Relaxed structures: WSi2N4 on HfNI

In the stack, the two sheets are strained by up to about 3% to share a cell.

The stack (Hf8I8N36Si14W7), relaxed in r2SCAN+rVV10:
73
Lattice="7.5182 0 0 -3.7591 6.5109 0 0 0 31.4014" pbc="T T F"
I 1.88 1.085 7.04
I 5.639 1.085 7.04
I 0 4.341 7.04
I 3.759 4.341 7.04
Hf 0 0 9.215
Hf 3.759 0 9.214
Hf -1.88 3.255 9.214
Hf 1.88 3.255 9.215
N 0 2.171 9.6
N 3.759 2.17 9.6
N -1.879 5.426 9.6
N 1.88 5.425 9.6
N 0 0.001 11.318
N 3.76 0 11.318
N 1.88 3.255 11.319
N 5.638 3.255 11.318
Hf 0 2.171 11.704
Hf 3.759 2.17 11.704
Hf -1.879 5.426 11.704
Hf 1.88 5.426 11.704
I 1.881 1.084 13.879
I 5.637 1.085 13.88
I -0.002 4.339 13.876
I 3.762 4.343 13.879
N 3.533 0.79 17.396
N 0.846 1.721 17.4
N 5.68 2.651 17.396
N 2.994 3.579 17.401
N 0.311 4.511 17.41
N -2.375 5.441 17.395
N 2.458 6.37 17.399
Si 1.921 0.48 17.91
Si -0.764 1.41 17.912
Si 4.069 2.34 17.912
Si 1.384 3.27 17.916
Si -1.302 4.201 17.913
Si 3.532 5.13 17.912
Si 0.848 6.062 17.914
N 1.922 0.48 19.642
N -0.765 1.41 19.643
N 4.069 2.34 19.643
N 1.384 3.27 19.646
N -1.302 4.2 19.644
N 3.533 5.13 19.643
N 0.847 6.062 19.645
W 0.31 0.17 20.915
W 5.143 1.1 20.917
W 2.458 2.03 20.916
W -0.227 2.96 20.916
W 4.606 3.89 20.917
W 1.921 4.821 20.917
W -0.764 5.751 20.916
N 1.921 0.48 22.19
N -0.764 1.41 22.19
N 4.069 2.34 22.19
N 1.384 3.27 22.19
N -1.301 4.201 22.19
N 3.532 5.131 22.19
N 0.847 6.061 22.19
Si 1.921 0.48 23.92
Si -0.764 1.41 23.921
Si 4.069 2.34 23.921
Si 1.384 3.27 23.921
Si -1.301 4.2 23.921
Si 3.531 5.131 23.921
Si 0.847 6.061 23.921
N 3.532 0.79 24.436
N 0.847 1.72 24.437
N 5.68 2.65 24.436
N 2.995 3.581 24.437
N 0.31 4.511 24.436
N -2.375 5.441 24.436
N 2.458 6.372 24.436
